Relaxed structures: amorphous Si58B21Ca21 oxynitride with 29% N

A learned potential made each cell by melting and quenching, and DFT then relaxed it at 0 K.

A cell of the glass, with its volume free (B9Ca8N17O42Si23), relaxed in r2SCAN+rVV10:
99
Lattice="10.6985 0 0 0 10.6985 0 0 0 10.6985" pbc="T T T"
O 5.562 7.241 0.048
N 7.567 5.823 0.332
O 8.04 3.222 0.428
N 5.348 3.926 0.505
B 6.83 6.976 0.604
Ca 9.84 7.47 0.675
O 3.064 9.402 0.72
Si 6.942 4.335 0.879
Ca 3.334 7.008 0.88
O 10.088 9.707 0.927
O 6.435 0.308 1.083
Si 9.855 0.536 1.303
O 7.423 7.954 1.422
Ca 4.55 2.114 1.579
O 2.59 3.34 1.644
N 0.472 1.142 2.191
O 8.582 1.067 2.195
Ca 1.391 9.717 2.204
O 0.106 3.56 2.406
B 6.824 8.688 2.404
O 6.833 4.214 2.543
Si 7.126 0.485 2.572
O 1.723 5.736 2.566
Si 1.654 4.112 2.677
O 4.565 5.998 2.663
O 0.158 7.79 2.726
O 5.513 8.442 2.758
B 10.672 2.223 2.953
O 2.775 8.002 3.079
O 7.49 9.657 3.067
Si 5.587 4.854 3.341
Si 1.388 7.099 3.439
N 6.052 1.307 3.509
Si 5.121 7.204 3.697
N 4.626 3.707 4.141
N 6.374 6.193 4.221
N 10.159 2.261 4.352
N 1.7 3.878 4.383
Si 5.151 2.089 4.615
O 10.016 5.255 4.614
B 2.986 8.318 4.569
O 3.074 9.727 4.742
N 3.491 1.718 4.945
Si 0.065 3.814 4.928
O 4.23 7.618 4.982
N 1.77 7.524 5.093
Si 3.152 3.448 5.162
Si 10.28 0.898 5.427
B 9.335 6.162 5.404
O 9.33 10.223 5.353
O 1.122 0.509 5.487
B 6.854 5.71 5.453
Si 2.741 0.352 5.604
N 9.879 7.382 5.854
O 8.105 5.852 5.952
O 5.821 2.258 6.155
O 5.99 4.935 6.184
Si 9.416 8.934 6.427
Si 0.791 7.651 6.46
O 10.601 3.799 6.574
O 7.982 3.307 6.716
N 3.172 4.123 6.704
Ca 7.259 0.597 6.873
O 9.674 1.388 6.898
Si 6.36 3.562 7.013
Ca 4.039 6.328 6.995
O 0.221 9.082 7.129
N 5.493 9.772 7.21
N 3.116 0.161 7.278
Si 9.443 2.944 7.304
O 8.04 9.011 7.302
O 1.519 6.799 7.659
B 4.187 9.9 7.696
O 1.685 2.094 8.007
Si 2.435 3.585 8.083
Si 6.52 8.749 8.106
B 2.349 0.889 8.252
N 6.099 7.124 8.279
N 6.133 3.884 8.575
Ca 8.003 5.537 8.685
O 3.747 9.101 8.822
O 9.34 3.206 8.886
O 1.336 4.533 8.898
Si 0.871 6.134 9.08
O 9.983 6.356 9.081
N 7.379 1.215 9.248
O 3.484 3.288 9.335
O 4.343 5.778 9.357
B 5.384 6.747 9.429
O 2.267 0.493 9.592
Si 4.88 4.129 9.629
O 6.744 9.38 9.617
Si 8.491 2.214 9.961
Si 6.404 0.197 10.138
O 4.744 0.45 10.085
Si 3.455 10.114 10.071
O 1.44 6.758 10.439
O 9.81 1.441 10.597
Ca 1.187 2.529 10.695

A cell of the glass, with its volume free (B8Ca9N18O42Si24), relaxed in r2SCAN+rVV10:
101
Lattice="10.8799 0 0 0 10.8799 0 0 0 10.8799" pbc="T T T"
B 5.067 4.283 0.076
N 5.104 2.807 0.215
Si 8.683 7.123 0.183
O 5.619 9.038 0.256
N 9.126 10.478 0.494
O 10.191 6.644 0.645
Ca 5.267 6.955 0.672
O 0.9 10.612 1.131
O 0.809 3.631 1.32
O 5.596 4.875 1.313
O 6.168 0.657 1.442
O 8.22 8.11 1.384
O 3.366 1.189 1.504
Si 4.124 2.538 1.687
Ca 4.118 10.012 1.749
B 1.894 4.377 1.789
O 3.493 7.565 1.806
O 7.653 3.309 1.906
Si 8.731 9.574 1.871
O 3.135 3.834 1.954
N 1.615 5.765 2.036
Si 0.107 6.599 2.092
B 2.284 7.119 2.065
N 1.095 7.986 2.292
Si 0.812 9.633 2.437
Si 6.329 3.993 2.466
O 10.082 9.589 2.784
O 5.222 2.806 2.976
O 7.595 9.962 3.006
Ca 7.406 1.379 3.14
O 9.792 6.291 3.148
O 2.056 10.334 3.234
O 5.192 8.918 3.633
O 6.528 4.912 3.788
Si 6.796 8.996 4.037
O 7.574 7.612 4.11
Si 8.963 6.812 4.445
N 9.347 0.978 4.644
O 7.941 2.97 4.782
Si 2.132 10.818 4.814
B 9.217 2.353 4.925
Si 7.375 4.47 5.112
N 3.769 0.015 5.178
O 9.884 7.858 5.21
Si 4.683 9.515 5.154
N 1.268 1.389 5.278
O 10.204 3.244 5.279
O 8.55 5.543 5.325
N 0.81 9.793 5.323
Si 10.653 0.357 5.504
O 6.369 9.754 5.461
Ca 4.04 2.349 5.659
O 1.686 4.249 5.722
Si 0.75 2.889 5.958
O 1.349 7.001 6.05
Si 0.35 8.302 5.966
O 4.065 8.295 6.003
O 6.405 4.449 6.395
O 6.019 1.863 6.708
Si 1.305 5.517 6.751
N 10.19 0.25 7.169
O 10.747 5.246 7.471
O 10.635 8.665 7.476
Si 5.961 3.249 7.55
Si 4.051 8.002 7.63
B 9.834 9.823 7.612
Ca 6.66 10.798 7.578
N 0.572 2.663 7.653
O 4.304 6.372 7.702
O 7.917 7.371 7.669
N 4.284 3.52 7.789
O 2.515 8.37 8.249
O 8.61 9.608 8.188
Si 0.324 1.09 8.318
N 2.067 5.211 8.288
N 5.227 8.903 8.37
Si 3.768 4.971 8.524
Ca 6.556 5.939 8.46
B 8.463 8.207 8.478
N 1.805 0.321 8.557
O 6.963 3.651 8.746
Si 0.717 4.054 8.681
Si 2.115 9.703 9.172
Ca 0.335 6.888 9.289
Ca 3.413 1.765 9.547
N 5.511 0.469 9.592
O 9.105 7.911 9.7
N 10.258 0.912 9.806
Si 5.022 9.734 9.817
O 1.71 3.219 9.989
N 10.577 4.372 10.019
N 4.548 5.2 10.036
O 0.685 9.208 9.959
O 3.353 9.805 10.245
O 7.836 1.566 10.43
B 8.937 0.753 10.49
Ca 8.348 3.849 10.567
O 7.571 6.057 10.686
B 0.69 3.709 10.825
Si 10.79 10.464 10.761
Si 6.156 1.335 10.877

A cell of the glass, with its volume free (B9Ca8N17O42Si23), relaxed in r2SCAN+rVV10:
99
Lattice="10.855 0 0 0 10.855 0 0 0 10.855" pbc="T T T"
O 1.571 2.612 0.008
O 0.343 7.133 0.253
O 8.036 0.485 0.656
Si 4.298 5.293 0.933
N 10.009 2.497 0.978
O 4.673 3.732 1.029
Si 0.733 3.053 1.373
O 5.548 6.261 1.375
O 7.952 5.985 1.477
N 10.056 8.652 1.534
O 0.857 4.679 1.591
B 0.254 7.641 1.558
Si 8.94 1.351 1.721
B 6.77 6.632 1.903
N 2.935 0.117 2.096
O 3.201 5.847 2.078
B 3.84 9.963 2.064
O 9.951 0.173 2.245
O 4.588 8.981 2.202
B 9.969 9.712 2.501
Si 1.695 5.628 2.606
Ca 5.677 2.788 2.711
N 0.943 7.189 2.7
N 7.939 2.059 2.847
O 1.359 2.562 2.804
O 6.889 7.489 2.897
Ca 4.787 7.104 3.523
Ca 8.973 7.131 3.632
O 2.003 9.179 3.747
Si 2.368 10.787 3.696
O 4.943 4.63 3.781
B 1.267 8.032 3.88
O 10.029 9.331 3.856
B 8.602 2.457 4.011
O 9.972 2.761 4.113
O 1.686 5.187 4.168
Si 0.649 2.296 4.274
N 0.894 0.588 4.387
O 3.628 0.336 4.732
O 5.252 2.462 5.062
Si 10.541 10.376 5.078
O 7.909 2.467 5.224
N 1.008 7.586 5.207
Si 4.877 4.133 5.294
O 7.943 6.611 5.327
Si 1.819 6.117 5.541
O 3.432 6.678 5.475
O 9.188 0.251 5.637
Si 4.858 0.986 5.667
O 1.298 2.836 5.665
N 6.363 0.103 5.884
Si 7.804 1.06 5.997
O 5.786 5.201 6.118
N 5.617 8.061 6.095
B 1.356 8.706 6.133
O 3.546 3.938 6.163
Si 6.701 6.566 6.28
N 0.414 9.708 6.421
Si 3.978 7.774 6.575
O 2.68 8.847 6.611
Si 2.048 3.855 6.834
Ca 2.036 0.668 7.033
N 1.467 5.426 6.991
Si 6.281 9.504 6.964
O 4.18 1.061 7.113
O 8.029 1.472 7.574
N 7.715 9.183 7.816
O 7.455 4.087 7.923
N 7.119 6.508 7.936
O 4.041 7.306 8.136
N 5.018 9.842 8.128
Ca 9.716 10.468 8.136
N 2.113 2.98 8.236
O 5.642 2.281 8.479
Si 7.226 2.597 8.477
B 7.14 5.262 8.565
Si 4.982 0.654 8.742
Si 7.387 7.924 8.896
O 0.813 0.769 8.969
O 10.345 2.963 9.151
Si 4.584 8.544 9.197
Si 0.993 2.352 9.257
Ca 2.1 6.642 9.3
O 3.704 0.889 9.69
O 10.679 9.33 9.74
Ca 3.878 3.196 9.804
O 6.009 8.065 9.831
O 6.301 0.43 9.904
N 7.849 2.39 10.048
O 6.967 5.244 9.956
N 8.614 7.44 10.085
O 3.263 8.705 10.09
Si 9.342 3.169 10.403
O 3.603 5.48 10.355
B 7.334 1.071 10.488
O 9.399 4.788 10.558
Ca 2.056 10.534 10.582
Si 8.238 5.881 10.738
Si 9.985 8.268 10.656

A cell of the glass, with its volume free (B8Ca9N18O44Si25), relaxed in r2SCAN+rVV10:
104
Lattice="10.9538 0 0 0 10.9538 0 0 0 10.9538" pbc="T T T"
O 5.566 0.692 0.151
Si 2.272 10.877 0.496
N 8.183 4.95 0.615
O 1.487 1.333 0.759
Ca 5.626 7.062 0.916
B 4.946 10.597 0.861
O 9.918 1.854 1.043
O 10.787 7.444 1.113
O 1.489 9.565 1.094
O 7.866 10.211 1.102
N 5.516 9.376 1.187
O 3.683 0.065 1.347
O 6.527 2.785 1.283
B 6.908 9.211 1.41
Si 0.437 2.065 1.771
Si 7.316 4.153 1.754
O 7.411 8.039 1.901
Si 0.798 8.455 2.048
O 0.715 3.58 2.199
O 6.115 5.101 2.396
Ca 10.21 5.266 2.61
N 1.84 7.279 2.722
O 8.374 3.832 2.989
B 3.047 6.981 3.028
O 0.34 1.111 3.068
Ca 4.844 1.652 3.108
O 10.88 9.029 3.232
O 3.931 3.815 3.315
N 4.312 6.665 3.468
Si 4.947 5.008 3.561
Ca 8.737 8.585 3.589
O 6.505 2.473 4.164
Ca 1.907 4.05 4.301
Si 7.903 3.119 4.418
O 9.853 6.812 4.47
O 2.171 10.949 4.499
Si 0.769 0.799 4.587
O 6.072 8.506 4.658
O 3.363 8.776 4.713
N 4.946 0.028 4.818
Si 4.616 7.74 4.861
N 10.604 4.579 4.952
O 7.803 10.526 4.982
N 9.105 2.141 5.131
O 5.489 5.1 5.073
Ca 1.016 7.991 5.109
O 10.474 10.769 5.159
Si 3.471 10.352 5.307
B 10.044 5.809 5.398
Si 6.204 10.061 5.388
Si 9.042 0.503 5.535
O 7.908 4.349 5.518
O 2.41 5.895 5.467
N 0.946 2.14 5.585
Si 10.512 3.096 5.72
Si 6.58 4.927 6.237
N 4.524 7.246 6.539
O 9.846 6.193 6.766
N 7.103 6.464 6.833
Si 2.889 6.503 6.873
O 3.157 10.331 6.879
N 6.27 9.488 7.018
O 9.092 0.561 7.209
O 1.949 7.764 7.217
O 6.173 3.714 7.259
Si 6.002 7.737 7.262
O 10.204 3.341 7.356
Si 8.579 6.439 7.739
N 6.262 0.99 7.796
O 10.699 9.891 7.848
B 10.238 0.223 7.887
Ca 2.257 0.996 7.975
N 3.798 2.622 7.999
Ca 8.087 2.604 8.031
Si 5.422 2.407 8.088
B 6.521 10.577 8.061
N 2.946 5.48 8.244
O 10.921 1.178 8.607
N 8.726 7.956 8.648
Si 10.889 2.851 8.742
O 8.34 5.145 8.746
Ca 3.214 8.906 8.681
Si 3.018 3.84 8.774
O 1.459 3.234 8.926
O 6.287 7.777 8.901
B 7.434 8.571 8.988
Si 10.102 8.943 9.051
N 7.225 9.985 9.258
O 6.043 2.906 9.606
O 0.411 8.092 9.563
N 9.738 3.207 9.931
Si 3.157 5.919 9.927
O 2.558 10.672 9.885
O 10.343 5.762 10.123
Si 9.056 4.801 10.195
O 4.103 7.154 10.201
O 9.667 10.031 10.187
O 3.506 4.341 10.296
N 8.11 1.402 10.426
Si 8.176 10.64 10.524
Si 0.378 6.884 10.639
Si 6.505 1.954 10.825
O 1.812 6.24 10.79
B 9.293 2.146 10.854

A cell of the glass, with its volume free (B9Ca9N17O43Si23), relaxed in r2SCAN+rVV10:
101
Lattice="10.9325 0 0 0 10.9325 0 0 0 10.9325" pbc="T T T"
B 3.346 9.016 0.234
B 10.615 5.595 0.409
O 9.277 2.059 0.531
O 1.046 5.606 0.479
Si 4.061 6.461 0.564
O 10.049 6.809 0.72
B 3.216 10.898 0.74
Si 1.808 2.183 0.799
O 6.204 4.006 0.772
N 3.201 1.312 1.039
O 5.625 6.516 1.036
O 0.51 1.226 1.07
Si 8.484 7.19 1.116
N 2.396 9.67 1.128
B 10.115 1.188 1.218
O 6.923 0.035 1.514
Si 8.41 10.183 1.492
Si 6.372 5.295 1.839
O 1.785 3.398 1.893
O 3.213 6.395 1.93
O 9.534 0.281 2.068
N 7.966 5.88 2.141
N 8.295 8.594 2.111
Ca 4.459 2.955 2.312
B 1.943 9.279 2.434
N 1.123 8.098 2.788
O 4.778 10.07 2.83
Si 2.134 6.729 3.019
Si 6.203 0.012 3.05
O 5.624 4.789 3.14
Si 1.6 3.853 3.443
O 1.249 5.441 3.418
B 7.67 8.654 3.429
O 2.45 9.996 3.511
N 5.799 1.518 3.64
B 3.751 10.366 3.693
Si 8.394 6.267 3.814
O 9.936 6.777 3.897
N 7.344 9.991 3.906
O 3.054 3.581 4.091
Si 10.876 8.135 4.111
O 7.438 7.543 4.2
O 0.538 2.98 4.251
O 3.174 7.043 4.281
Ca 9.284 2.958 4.53
N 10.013 9.427 4.555
B 4.953 1.411 4.774
O 8.191 5.013 4.814
N 4.026 0.181 4.916
Si 8.726 10.399 4.908
Ca 4.56 4.981 5.023
O 8.893 1.017 5.054
Ca 2.178 1.881 5.535
O 0.958 7.875 5.493
O 4.69 2.333 5.735
Si 2.53 7.491 5.706
B 7.642 4.571 6.124
O 3.485 8.724 6.202
Si 4.221 10.197 6.321
O 2.489 6.022 6.419
N 6.391 5.04 6.54
O 8.386 9.881 6.503
O 1.16 0.147 6.584
N 8.375 3.489 6.682
O 5.798 10.277 6.75
Ca 10.616 9.268 6.942
Ca 5.802 2.828 7.497
O 1.785 3.393 7.501
Si 7.258 10.435 7.505
O 4.109 4.59 7.636
Si 2.496 4.97 7.683
O 3.581 10.811 7.698
Si 5.503 5.632 7.817
O 5.06 7.124 7.772
O 7.643 1.135 7.857
Si 1.935 10.74 7.948
Si 8.681 2.523 7.954
O 1.546 9.297 8.496
Si 1.068 2.551 8.791
N 10.262 2.561 8.767
O 9.743 8.503 8.935
O 1.635 1.043 8.951
N 1.774 5.656 8.983
Ca 4.869 8.847 8.964
N 7.101 9.694 8.979
O 6.018 5.064 9.273
O 8.017 3.006 9.466
O 5.214 2.574 9.736
Si 8.405 8.904 9.717
Ca 0.947 7.766 9.925
Si 9.479 3.122 10.229
Ca 6.749 0.995 10.309
N 1.562 3.157 10.305
Si 5.257 4.069 10.321
Si 2.087 4.785 10.373
O 7.846 7.613 10.615
N 3.548 7.766 10.61
O 4.089 10.204 10.754
O 9.85 4.554 10.87
N 3.774 4.854 10.853
O 8.824 10.069 10.862

A cell of the glass, with its volume free (B9Ca8N17O42Si23), relaxed in r2SCAN+rVV10:
99
Lattice="10.668 0 0 0 10.668 0 0 0 10.668" pbc="T T T"
B 2.188 4.026 0.075
O 4.662 6.918 0.137
O 9.185 3.198 0.244
O 9.327 7.431 0.196
O 4.876 0.236 0.341
Si 3.12 7.237 0.314
Ca 6.504 1.842 0.43
Ca 0.74 8.758 0.605
O 2.935 8.75 0.79
Si 8.241 8.409 0.949
O 2.721 3.775 1.308
O 6.176 3.983 1.278
Ca 5.118 8.946 1.415
O 2.391 6.321 1.481
B 9.246 3.108 1.616
O 9.316 9.234 1.833
Ca 2.515 1.041 1.891
O 7.195 7.717 1.985
O 8.188 2.38 2.127
O 10.189 3.617 2.443
Si 2.786 5.052 2.432
O 1.021 10.145 2.403
O 4.693 2.269 2.518
Si 5.426 3.824 2.664
O 6.652 0.591 2.866
N 4.409 5.159 3.049
Si 10.251 9.936 2.999
Si 8.05 1.309 3.334
O 9.433 0.569 3.384
Si 5.109 0.92 3.435
N 4.151 10.218 3.365
N 1.684 4.801 3.612
Si 7.382 7.379 3.635
Si 0.423 3.765 3.822
N 8.626 6.366 3.927
O 1.042 2.194 4
O 6.381 3.746 4.006
B 4.9 5.92 4.249
N 5.764 7.06 4.31
O 10.347 9.058 4.343
O 7.275 8.893 4.415
O 7.881 1.845 4.845
O 2.34 8.586 4.875
Si 3.518 9.794 4.901
N 5.163 1.626 4.991
Si 9.504 5.89 5.227
Si 6.504 2.694 5.253
N 10.289 4.286 5.33
Si 0.753 8.371 5.299
Si 1.439 1.547 5.441
O 0.277 6.835 5.371
N 2.876 0.645 5.535
O 4.38 5.487 5.468
Si 6.123 8.382 5.512
Ca 2.113 5.593 5.664
O 0.153 0.659 5.979
B 4.186 1.268 5.968
N 4.832 9.405 6.109
O 1.482 2.819 6.48
O 8.757 5.966 6.686
N 6.746 3.015 6.831
O 7.008 7.933 6.8
O 0.679 8.899 6.836
Si 0.185 3.874 6.995
Si 4.7 5.375 7.091
Ca 8.371 1.485 7.267
Si 0.369 10.395 7.303
N 4.513 1.295 7.382
O 4.2 3.824 7.397
Si 7.465 6.532 7.503
N 1.102 5.085 7.718
O 3.437 6.269 7.669
Si 5.444 2.731 7.805
N 6.118 5.645 7.804
Si 5.069 10.295 7.759
O 9.653 10.425 8.147
O 1.507 0.407 8.213
N 9.933 3.078 8.185
N 6.652 10.443 8.346
Ca 2.614 2.474 8.479
Si 2.226 5.781 8.672
O 8.085 6.79 9.017
O 4.058 9.861 8.971
O 5.63 2.888 9.382
B 9.673 0.124 9.539
B 7.328 10.156 9.509
B 1.429 0.397 9.665
Si 10.145 3.784 9.697
O 2.011 7.032 9.715
O 2.952 4.665 9.766
B 9.105 6.49 9.845
O 9.88 5.397 9.853
O 8.372 0.408 9.964
B 3.865 0.075 10.089
Ca 5.73 5.132 10.106
N 0.176 0.127 10.279
N 2.637 0.811 10.275
O 0.996 3.501 10.337
O 7.235 9.145 10.552
